Relaxed surfaces of SbGa2Se2 (R-3m)

Miller indices refer to the conventional cell with roughly a = 3.8 Å, c = 62.1 Å. A slab's termination, or an adsorbate's site, needn't be the most stable one. Unless it was free, the lattice is the bulk crystal's, which may come from another functional.

A (0001) slab (4 Ga, 2 Sb and 4 Se atoms), relaxed in r2SCAN+D4:
10
Lattice="3.8341 0 0 -1.917 3.3204 0 0 0 32.3758" pbc="T T F"
Se 0 0 7.137
Ga 1.917 1.107 8.257
Ga 1.917 1.107 10.692
Se 0 0 11.813
Sb 1.917 1.107 15.336
Sb 0 2.214 17.039
Se 0 0 20.563
Ga 0 2.214 21.683
Ga 0 2.214 24.118
Se 0 0 25.238
